Relaxed surfaces of Cd4TeSe3 (Pmm2)

Miller indices refer to the conventional cell with roughly a = 4.5 Å, b = 9.0 Å, c = 6.3 Å. A slab's termination, or an adsorbate's site, needn't be the most stable one. Unless it was free, the lattice is the bulk crystal's, which may come from another functional.

A (010) slab (8 Cd, 6 Se and 2 Te atoms), relaxed in r2SCAN+rVV10 with the first 8 atoms held:
16
Lattice="4.3523 0 0 0 6.134 0 0 0 29.5414" pbc="T T F"
Se 0 1.396 11.396
Cd 2.176 2.876 11.37
Cd 0 0.038 13.646
Te 2.176 4.462 13.646
Se 0 1.396 15.896
Cd 2.176 2.876 15.921
Se 2.176 4.469 17.999
Cd 0 5.94 17.999
Se 0 1.253 6.944
Cd 2.176 2.468 7.612
Cd 0 6.003 9.181
Se 2.176 4.478 9.258
Se 0 1.473 20.06
Cd 2.176 3.014 20.254
Cd 0 5.727 21.824
Te 2.176 4.327 22.723

A (010) slab (16 Cd, 12 Se and 4 Te atoms), relaxed in r2SCAN+rVV10:
32
Lattice="4.3523 0 0 0 12.268 0 0 0 31.7914" pbc="T T F"
Te 2.176 10.45 6.727
Cd 0 11.716 7.699
Se 0 7.361 9.071
Cd 2.176 8.822 9.071
Se 0 1.478 9.368
Cd 2.176 2.74 9.987
Se 2.176 10.595 11.244
Cd 0 6.23 11.354
Se 2.176 4.662 11.636
Cd 0 12.05 11.557
Cd 2.176 9.151 13.44
Se 0 1.471 13.604
Se 0 7.649 13.603
Cd 2.176 2.998 13.703
Te 2.176 10.696 15.793
Cd 0 0.167 15.929
Cd 0 6.301 15.862
Te 2.176 4.562 15.998
Cd 2.176 9.132 18.088
Se 0 1.515 18.189
Se 0 7.605 18.187
Cd 2.176 3.017 18.351
Cd 0 5.916 20.234
Se 2.176 10.796 20.155
Cd 0 0.096 20.438
Se 2.176 4.461 20.547
Cd 2.176 8.874 21.804
Se 0 7.612 22.423
Se 0 1.227 22.72
Cd 2.176 2.688 22.721
Cd 0 5.582 24.092
Te 2.176 4.316 25.065

A (100) slab (12 Cd, 9 Se and 3 Te atoms), relaxed in r2SCAN+rVV10 with the first 8 atoms held:
24
Lattice="6.134 0 0 0 8.7057 0 0 0 25.2609" pbc="T T F"
Cd 0.038 0 11.542
Se 1.396 2.25 11.542
Cd 5.94 4.353 11.542
Se 1.396 6.456 11.542
Te 4.462 0 13.719
Cd 2.876 2.276 13.719
Se 4.469 4.353 13.719
Cd 2.876 6.43 13.719
Se 1.542 2.257 6.947
Se 1.542 6.449 6.947
Cd 0.439 0 7.519
Cd 0.212 4.353 7.666
Te 4.464 0 9.305
Cd 2.798 2.255 9.256
Cd 2.798 6.451 9.256
Se 4.415 4.353 9.388
Se 1.336 2.208 15.87
Se 1.336 6.498 15.87
Cd 5.895 4.353 15.997
Cd 5.987 0 16.116
Cd 3.292 2.22 17.57
Cd 3.292 6.486 17.57
Se 4.567 4.353 18.246
Te 4.594 0 18.542

A (122) slab (20 Cd, 15 Se and 5 Te atoms), relaxed in r2SCAN+rVV10 with the first 8 atoms held:
40
Lattice="10.6488 0 0 -3.5333 10.0464 0 0 0 23.2816" pbc="T T F"
Cd -0.098 7.527 11.535
Te 7.907 0.057 11.622
Cd 6.993 2.675 11.634
Se 0.82 5.077 11.626
Cd 3.446 5.102 11.582
Se 7.92 7.527 11.586
Se 4.362 2.631 11.659
Cd -3.511 10.031 11.747
Te 4.372 2.459 6.857
Se 7.818 7.414 7.04
Se 4.291 9.974 7.009
Se 0.708 5.07 7.088
Cd 3.194 4.788 7.713
Cd 6.749 9.66 7.693
Cd 6.965 2.242 7.761
Cd -0.364 7.318 7.766
Cd 3.486 8.835 9.232
Cd -0.055 3.977 9.347
Cd 7.014 6.383 9.314
Te 0.88 1.336 9.44
Cd 3.685 1.402 9.361
Se 4.363 6.344 9.434
Se 0.843 8.869 9.45
Se 7.941 3.904 9.486
Se 4.396 6.366 13.723
Se 0.862 1.369 13.831
Se 7.962 3.903 13.764
Cd 3.517 1.477 13.948
Cd -0.038 3.872 13.867
Cd 7.057 6.4 13.87
Te 0.781 8.837 13.863
Cd 3.575 8.869 14.052
Cd 6.816 2.286 15.44
Cd 3.266 4.785 15.427
Cd 6.801 9.876 15.546
Cd -0.358 7.078 15.652
Se 7.858 0.066 16.232
Se 4.361 2.573 16.171
Se 0.794 4.838 16.167
Te 7.678 7.413 16.413

A (120) slab (16 Cd, 12 Se and 4 Te atoms), relaxed in r2SCAN+rVV10 with the first 12 atoms held:
32
Lattice="6.134 0 0 0 12.311 0 0 0 26.7611" pbc="T T F"
Se 4.469 4.617 11.807
Se 1.396 7.643 11.755
Te 4.462 10.772 11.807
Se 1.396 1.591 11.859
Cd 5.94 3.078 13.346
Cd 2.876 6.086 13.275
Cd 0.038 9.234 13.346
Cd 2.876 0.07 13.416
Se 1.396 4.565 14.832
Se 4.469 1.539 14.884
Te 4.462 7.695 14.884
Se 1.396 10.825 14.936
Cd 6.039 3.198 8.4
Te 4.22 1.313 8.452
Cd 5.963 9.223 8.51
Se 4.27 7.444 8.589
Se 1.612 10.906 8.607
Se 1.64 4.9 8.727
Cd 0 0.055 10.187
Cd 5.945 6.157 10.234
Cd 2.899 9.124 10.151
Cd 2.915 3.104 10.27
Cd 2.91 3.067 16.417
Cd 6.102 6.084 16.501
Cd 2.882 9.313 16.544
Cd 5.95 12.307 16.457
Se 1.167 1.736 17.984
Se 1.174 7.926 18.061
Se 4.651 10.623 18.086
Cd 2.922 0.043 18.187
Te 4.723 4.301 18.257
Cd 2.944 6.234 18.286

A (010) slab (8 Cd, 6 Se and 2 Te atoms), relaxed in r2SCAN+rVV10 with the first 8 atoms held:
16
Lattice="4.3523 0 0 0 6.134 0 0 0 29.7141" pbc="T T F"
Cd 0 0.038 11.543
Te 2.176 4.462 11.543
Se 0 1.396 13.793
Cd 2.176 2.876 13.818
Se 2.176 4.469 15.896
Cd 0 5.94 15.896
Se 0 1.396 17.999
Cd 2.176 2.876 17.973
Se 2.176 4.382 6.916
Cd 0 5.558 7.669
Cd 2.176 2.969 9.122
Se 0 1.448 9.302
Te 2.176 4.506 20.252
Cd 0 0.128 20.358
Cd 2.176 2.489 22.12
Se 0 1.251 22.734

A (010) slab (12 Cd, 9 Se and 3 Te atoms), relaxed in r2SCAN+rVV10 with the first 8 atoms held:
24
Lattice="4.3523 0 0 0 6.134 0 0 0 38.2471" pbc="T T F"
Se 0 1.396 15.896
Cd 2.176 2.876 15.921
Se 2.176 4.469 17.999
Cd 0 5.94 17.999
Se 0 1.396 20.101
Cd 2.176 2.876 20.076
Cd 0 0.038 22.351
Te 2.176 4.462 22.351
Se 0 1.258 6.85
Cd 2.176 2.463 7.54
Cd 0 5.995 9.075
Se 2.176 4.477 9.181
Se 0 1.39 11.284
Cd 2.176 2.912 11.32
Cd 0 0.083 13.584
Te 2.176 4.472 13.622
Se 0 1.423 24.6
Cd 2.176 2.933 24.712
Cd 0 5.957 26.684
Se 2.176 4.454 26.863
Se 0 1.437 28.811
Cd 2.176 2.95 29.096
Cd 0 5.686 30.572
Te 2.176 4.315 31.527

A (100) slab (20 Cd, 15 Se and 5 Te atoms), relaxed in r2SCAN+rVV10 with the first 16 atoms held:
40
Lattice="6.134 0 0 0 8.7057 0 0 0 33.9655" pbc="T T F"
Te 4.462 0 13.719
Cd 2.876 2.276 13.719
Se 4.469 4.353 13.719
Cd 2.876 6.43 13.719
Cd 0.038 0 15.895
Se 1.396 2.25 15.895
Cd 5.94 4.353 15.895
Se 1.396 6.456 15.895
Te 4.462 0 18.071
Cd 2.876 2.276 18.071
Se 4.469 4.353 18.071
Cd 2.876 6.43 18.071
Cd 0.038 0 20.247
Se 1.396 2.25 20.247
Cd 5.94 4.353 20.247
Se 1.396 6.456 20.247
Se 1.566 2.267 6.901
Se 1.566 6.439 6.901
Cd 0.483 0 7.472
Cd 0.231 4.353 7.649
Te 4.487 0 9.233
Cd 2.837 2.264 9.199
Cd 2.837 6.442 9.199
Se 4.453 4.353 9.387
Cd 0.009 0 11.494
Se 1.435 2.236 11.482
Se 1.435 6.47 11.482
Cd 5.974 4.353 11.557
Cd 2.911 2.249 22.404
Cd 2.911 6.456 22.404
Se 4.509 4.353 22.48
Te 4.562 0 22.556
Se 1.408 2.209 24.599
Se 1.408 6.497 24.599
Cd 5.97 4.353 24.739
Cd 6.095 0 24.953
Cd 3.366 2.225 26.294
Cd 3.366 6.481 26.294
Se 4.64 4.353 26.988
Te 4.621 0 27.325
